Relaxed surfaces of Ba3Sc2O7 (I4/mmm)

Miller indices refer to the conventional cell with roughly a = 4.2 Å, c = 21.9 Å. A slab's termination, or an adsorbate's site, needn't be the most stable one. Unless it was free, the lattice is the bulk crystal's, which may come from another functional.

A (001) slab (3 Ba, 7 O and 2 Sc atoms, net moment 2 μB), relaxed in RPBE:
12
Lattice="4.2517 0 0 0 4.2517 0 0 0 24.3643" pbc="T T F"
O 0 0 7.925
Ba 2.126 2.126 8.204
O 2.126 0 10.008
O 0 2.126 10.008
Sc 0 0 10.061
O 0 0 12.182
Ba 2.126 2.126 12.182
Sc 0 0 14.304
O 2.126 0 14.356
O 0 2.126 14.356
Ba 2.126 2.126 16.16
O 0 0 16.44

A (001) slab with H added as an adsorbate (6 Ba, 1 H, 14 O and 4 Sc atoms, net moment 3 μB), relaxed in RPBE with the first 14 atoms held:
25
Lattice="4.2517 4.2517 0 -4.2517 4.2517 0 0 0 24.3643" pbc="T T F"
O 0 0 6.675
O 0 4.252 6.675
Ba -2.126 2.126 6.954
Ba 2.126 2.126 6.954
Sc 0 0 8.811
O 0 2.126 8.758
O -2.126 4.252 8.758
Sc 0 4.252 8.811
O 2.126 4.252 8.758
O 0 6.378 8.758
O 0 0 10.932
Ba -2.126 2.126 10.932
Ba 2.126 2.126 10.932
O 0 4.252 10.932
Sc -4.24 4.25 12.919
Sc -0.007 4.247 13.053
O -0.001 2.097 13.156
O -2.143 4.248 13.199
O 2.147 4.248 13.184
O -0.001 6.4 13.156
Ba 2.114 2.124 14.91
Ba 2.111 6.368 14.909
O 0.162 4.25 15.221
O -4.144 4.242 15.695
H 4.239 4.239 16.658

A (001) slab (6 Ba, 14 O and 4 Sc atoms, net moment 4 μB), relaxed in RPBE with the first 14 atoms held:
24
Lattice="4.2517 4.2517 0 -4.2517 4.2517 0 0 0 24.3643" pbc="T T F"
O 0 0 6.675
O 0 4.252 6.675
Ba -2.126 2.126 6.954
Ba 2.126 2.126 6.954
Sc 0 0 8.811
O 0 2.126 8.758
O -2.126 4.252 8.758
Sc 0 4.252 8.811
O 2.126 4.252 8.758
O 0 6.378 8.758
O 0 0 10.932
Ba -2.126 2.126 10.932
Ba 2.126 2.126 10.932
O 0 4.252 10.932
O 2.125 4.251 13.047
O -0.003 2.126 13.098
Sc -4.23 4.253 13.053
Sc -0.023 4.252 13.052
O 0 6.378 13.095
O -2.127 4.254 13.178
Ba 2.126 2.187 14.915
Ba 2.124 6.318 14.914
O 4.057 4.247 15.181
O 0.19 4.257 15.182

A (001) slab with N added as an adsorbate (6 Ba, 1 N, 14 O and 4 Sc atoms, net moment 7 μB), relaxed in RPBE with the first 14 atoms held:
25
Lattice="4.2517 4.2517 0 -4.2517 4.2517 0 0 0 24.3643" pbc="T T F"
O 0 0 6.675
O 0 4.252 6.675
Ba -2.126 2.126 6.954
Ba 2.126 2.126 6.954
Sc 0 0 8.811
O 0 2.126 8.758
O -2.126 4.252 8.758
Sc 0 4.252 8.811
O 2.126 4.252 8.758
O 0 6.378 8.758
O 0 0 10.932
Ba -2.126 2.126 10.932
Ba 2.126 2.126 10.932
O 0 4.252 10.932
Sc 0 0 13.051
O -0.002 2.126 13.104
O -2.126 4.25 13.104
Sc 0 4.252 13.051
O 2.126 4.253 13.104
O 0.002 6.378 13.104
Ba -2.126 2.126 14.927
Ba 2.126 2.126 14.935
O 0 0 15.181
O 0 4.252 15.181
N 2.126 2.126 18.366

A (001) slab with N added as an adsorbate (6 Ba, 1 N, 14 O and 4 Sc atoms, net moment 1.1 μB), relaxed in RPBE with the first 14 atoms held:
25
Lattice="4.2517 4.2517 0 -4.2517 4.2517 0 0 0 24.3643" pbc="T T F"
O 0 0 6.675
O 0 4.252 6.675
Ba -2.126 2.126 6.954
Ba 2.126 2.126 6.954
Sc 0 0 8.811
O 0 2.126 8.758
O -2.126 4.252 8.758
Sc 0 4.252 8.811
O 2.126 4.252 8.758
O 0 6.378 8.758
O 0 0 10.932
Ba -2.126 2.126 10.932
Ba 2.126 2.126 10.932
O 0 4.252 10.932
Sc 0.009 4.252 12.858
Sc 4.242 4.252 12.858
O -2.126 4.252 13.334
O 0 2.126 13.42
O 2.126 4.252 13.416
O 0 6.378 13.42
Ba -2.126 2.174 14.901
Ba -2.126 6.329 14.901
O -3.207 4.252 16.711
O -1.044 4.252 16.711
N -2.126 4.252 17.424

A (001) slab with C added as an adsorbate (6 Ba, 1 C, 14 O and 4 Sc atoms, net moment 2 μB), relaxed in RPBE with the first 14 atoms held:
25
Lattice="4.2517 4.2517 0 -4.2517 4.2517 0 0 0 24.3643" pbc="T T F"
O 0 0 6.675
O 0 4.252 6.675
Ba -2.126 2.126 6.954
Ba 2.126 2.126 6.954
Sc 0 0 8.811
O 0 2.126 8.758
O -2.126 4.252 8.758
Sc 0 4.252 8.811
O 2.126 4.252 8.758
O 0 6.378 8.758
O 0 0 10.932
Ba -2.126 2.126 10.932
Ba 2.126 2.126 10.932
O 0 4.252 10.932
Sc 0 0 13.045
Sc 0 4.252 13.045
O -0.007 2.126 13.097
O -2.126 4.245 13.097
O 2.126 4.258 13.097
O 0.007 6.378 13.097
Ba -2.126 2.126 14.968
Ba 2.126 2.126 14.996
O 0 0 15.162
O 0 4.252 15.162
C 2.126 2.126 18.108

A (001) slab with C added as an adsorbate (6 Ba, 1 C, 14 O and 4 Sc atoms, net moment 2 μB), relaxed in RPBE with the first 14 atoms held:
25
Lattice="4.2517 4.2517 0 -4.2517 4.2517 0 0 0 24.3643" pbc="T T F"
O 0 0 6.675
O 0 4.252 6.675
Ba -2.126 2.126 6.954
Ba 2.126 2.126 6.954
Sc 0 0 8.811
O 0 2.126 8.758
O -2.126 4.252 8.758
Sc 0 4.252 8.811
O 2.126 4.252 8.758
O 0 6.378 8.758
O 0 0 10.932
Ba -2.126 2.126 10.932
Ba 2.126 2.126 10.932
O 0 4.252 10.932
Sc 0.004 4.252 12.856
Sc 4.248 4.252 12.856
O 0 2.126 13.415
O -2.126 4.252 13.359
O 2.126 4.252 13.419
O 0 6.378 13.415
Ba -2.126 2.156 14.894
Ba -2.126 6.348 14.894
O -3.268 4.252 16.771
O -0.984 4.252 16.771
C -2.126 4.252 17.309

A (001) slab with O added as an adsorbate (6 Ba, 15 O and 4 Sc atoms, net moment 6 μB), relaxed in RPBE with the first 14 atoms held:
25
Lattice="4.2517 4.2517 0 -4.2517 4.2517 0 0 0 24.3643" pbc="T T F"
O 0 0 6.675
O 0 4.252 6.675
Ba -2.126 2.126 6.954
Ba 2.126 2.126 6.954
Sc 0 0 8.811
O 0 2.126 8.758
O -2.126 4.252 8.758
Sc 0 4.252 8.811
O 2.126 4.252 8.758
O 0 6.378 8.758
O 0 0 10.932
Ba -2.126 2.126 10.932
Ba 2.126 2.126 10.932
O 0 4.252 10.932
Sc 0 0 13.047
Sc 0 4.252 13.047
O -0.014 2.126 13.09
O -2.126 4.238 13.09
O 2.126 4.266 13.09
O 0.014 6.378 13.09
Ba -2.126 2.126 15.026
O 0 0 15.138
Ba 2.126 2.126 15.093
O 0 4.252 15.138
O 2.126 2.126 17.603

A (001) slab with O added as an adsorbate (6 Ba, 15 O and 4 Sc atoms, net moment 2 μB), relaxed in RPBE with the first 14 atoms held:
25
Lattice="4.2517 4.2517 0 -4.2517 4.2517 0 0 0 24.3643" pbc="T T F"
O 0 0 6.675
O 0 4.252 6.675
Ba -2.126 2.126 6.954
Ba 2.126 2.126 6.954
Sc 0 0 8.811
O 0 2.126 8.758
O -2.126 4.252 8.758
Sc 0 4.252 8.811
O 2.126 4.252 8.758
O 0 6.378 8.758
O 0 0 10.932
Ba -2.126 2.126 10.932
Ba 2.126 2.126 10.932
O 0 4.252 10.932
Sc -4.25 4.252 12.879
Sc -0.001 4.252 12.879
O -2.126 4.252 13.241
O 0 2.126 13.365
O 2.126 4.252 13.37
O 0 6.378 13.365
Ba -2.126 2.171 14.937
Ba -2.126 6.333 14.937
O -3.315 4.252 16.346
O -0.936 4.252 16.346
O -2.126 4.252 17.148

A (001) slab with CO added as an adsorbate (6 Ba, 1 C, 15 O and 4 Sc atoms, net moment 2 μB), relaxed in RPBE with the first 14 atoms held:
26
Lattice="4.2517 4.2517 0 -4.2517 4.2517 0 0 0 24.3643" pbc="T T F"
O 0 0 6.675
O 0 4.252 6.675
Ba -2.126 2.126 6.954
Ba 2.126 2.126 6.954
Sc 0 0 8.811
O 0 2.126 8.758
O -2.126 4.252 8.758
Sc 0 4.252 8.811
O 2.126 4.252 8.758
O 0 6.378 8.758
O 0 0 10.932
Ba -2.126 2.126 10.932
Ba 2.126 2.126 10.932
O 0 4.252 10.932
Sc -4.249 4.252 12.859
Sc 0.02 4.252 13.221
O 0.015 2.065 13.314
O -2.181 4.252 13.277
O 2.193 4.252 13.348
O 0.015 6.439 13.314
Ba -2.086 2.164 14.862
Ba -2.086 6.34 14.862
O -0.109 4.252 15.314
O -4.093 4.252 17.52
C -3.838 4.252 18.67
O -3.584 4.252 19.814

A (001) slab with CO added as an adsorbate (6 Ba, 1 C, 15 O and 4 Sc atoms, net moment 4 μB), relaxed in RPBE with the first 14 atoms held:
26
Lattice="4.2517 4.2517 0 -4.2517 4.2517 0 0 0 24.3643" pbc="T T F"
O 0 0 6.675
O 0 4.252 6.675
Ba -2.126 2.126 6.954
Ba 2.126 2.126 6.954
Sc 0 0 8.811
O 0 2.126 8.758
O -2.126 4.252 8.758
Sc 0 4.252 8.811
O 2.126 4.252 8.758
O 0 6.378 8.758
O 0 0 10.932
Ba -2.126 2.126 10.932
Ba 2.126 2.126 10.932
O 0 4.252 10.932
O -2.126 4.252 13.044
O 0.004 2.127 13.093
Sc 0.022 4.252 13.053
Sc 4.23 4.252 13.053
O -0.004 6.378 13.093
O 2.126 4.253 13.179
Ba -2.126 2.183 14.924
Ba -2.126 6.316 14.908
O -4.05 4.258 15.183
O -0.202 4.258 15.183
C -2.126 3.121 18.374
O -2.126 3.844 19.255

A (001) slab with CO added as an adsorbate (6 Ba, 1 C, 15 O and 4 Sc atoms, net moment 1.8 μB), relaxed in RPBE with the first 14 atoms held:
26
Lattice="4.2517 4.2517 0 -4.2517 4.2517 0 0 0 24.3643" pbc="T T F"
O 0 0 6.675
O 0 4.252 6.675
Ba -2.126 2.126 6.954
Ba 2.126 2.126 6.954
Sc 0 0 8.811
O 0 2.126 8.758
O -2.126 4.252 8.758
Sc 0 4.252 8.811
O 2.126 4.252 8.758
O 0 6.378 8.758
O 0 0 10.932
Ba -2.126 2.126 10.932
Ba 2.126 2.126 10.932
O 0 4.252 10.932
Sc -0.01 4.244 12.868
Sc 0 8.502 12.939
O -0.018 2.143 13.231
O -2.11 4.238 13.225
O 2.104 4.247 13.308
O -0.007 6.358 13.307
Ba 2.065 2.072 14.938
Ba 2.079 6.336 15.053
O -3.905 4.555 15.763
C -0.456 8.028 16.468
O 2.6 4.187 16.731
O -0.08 6.822 16.734

A (001) slab (3 Ba, 7 O and 2 Sc atoms, net moment 2 μB), relaxed in r2SCAN:
12
Lattice="4.179 0 0 0 4.179 0 0 0 24.2106" pbc="T T F"
O 0 0 7.919
Ba 2.09 2.09 8.181
Sc 0 0 10.027
O 2.09 0 9.971
O 0 2.09 9.971
O 0 0 12.105
Ba 2.09 2.09 12.105
Sc 0 0 14.184
O 2.09 0 14.24
O 0 2.09 14.24
Ba 2.09 2.09 16.029
O 0 0 16.292

A (211) slab (18 Ba, 42 O and 12 Sc atoms, net moment 8 μB), relaxed in r2SCAN with the first 28 atoms held:
72
Lattice="9.3446 0 0 2.8034 10.8648 0 0 0 27.1507" pbc="T T F"
O 6.541 2.393 11.445
Ba 1.869 0.321 11.624
O 9.345 9.115 11.803
Ba 4.672 7.234 11.965
O 4.672 4.592 12.193
Sc 4.672 2.492 12.375
O 9.345 2.473 12.376
O 4.672 0.402 12.555
O 2.803 9.195 12.734
Sc 7.476 9.176 12.735
O 7.476 7.077 12.917
Ba 7.476 4.434 13.145
O 2.803 2.554 13.307
Ba 7.476 0.482 13.486
O 5.607 9.276 13.665
Ba 10.279 7.395 13.827
O 10.279 4.752 14.055
O 5.607 2.634 14.238
Sc 0.934 2.653 14.237
O 0.934 0.563 14.417
Sc 3.738 9.337 14.597
O 8.41 9.356 14.596
O 3.738 7.238 14.779
Ba 3.738 4.595 15.007
O 8.41 2.714 15.169
Ba 3.738 0.643 15.348
O 11.213 9.436 15.527
Ba 6.541 7.556 15.689
Ba 9.334 0.148 8.209
O 2.788 0.09 8.339
O 3.259 4.078 8.419
Ba 2.984 6.624 8.421
O 7.35 1.855 8.704
Sc 2.765 2.178 8.81
O 5.537 6.995 8.908
O 10.329 8.422 8.987
Sc 5.532 9 9.124
O 0.96 2.16 9.554
Ba 5.676 4.141 9.555
O 3.71 9.102 9.787
Ba 5.624 0.186 10.049
Ba 8.378 7.022 10.247
O 3.818 2.158 10.442
O 8.279 0.246 10.471
O 8.288 4.48 10.507
Sc 8.427 2.428 10.564
O 1.868 6.904 10.763
O 6.583 9.097 10.753
Sc 11.193 9.045 10.914
Ba 1.823 4.236 11.371
O 6.583 0.697 16.144
Sc 6.507 2.693 16.084
O 1.784 2.84 16.21
O 6.565 4.925 16.284
O 9.306 7.388 16.3
Sc 9.244 9.561 16.512
O 4.557 9.447 16.617
Ba 9.317 4.8 16.658
Ba 9.263 0.825 17.015
O 4.64 2.825 17.083
Ba 2.716 7.625 17.328
O 7.367 9.619 17.308
Sc 2.863 2.724 17.851
O 7.52 3.361 17.874
O 2.903 5.008 17.909
O 10.745 9.622 17.963
Sc 5.666 9.828 18.175
O 2.396 0.86 18.365
O 5.517 7.527 18.586
Ba 5.534 4.677 18.719
O 2.95 4.287 19.201
O 4.822 8.243 19.487
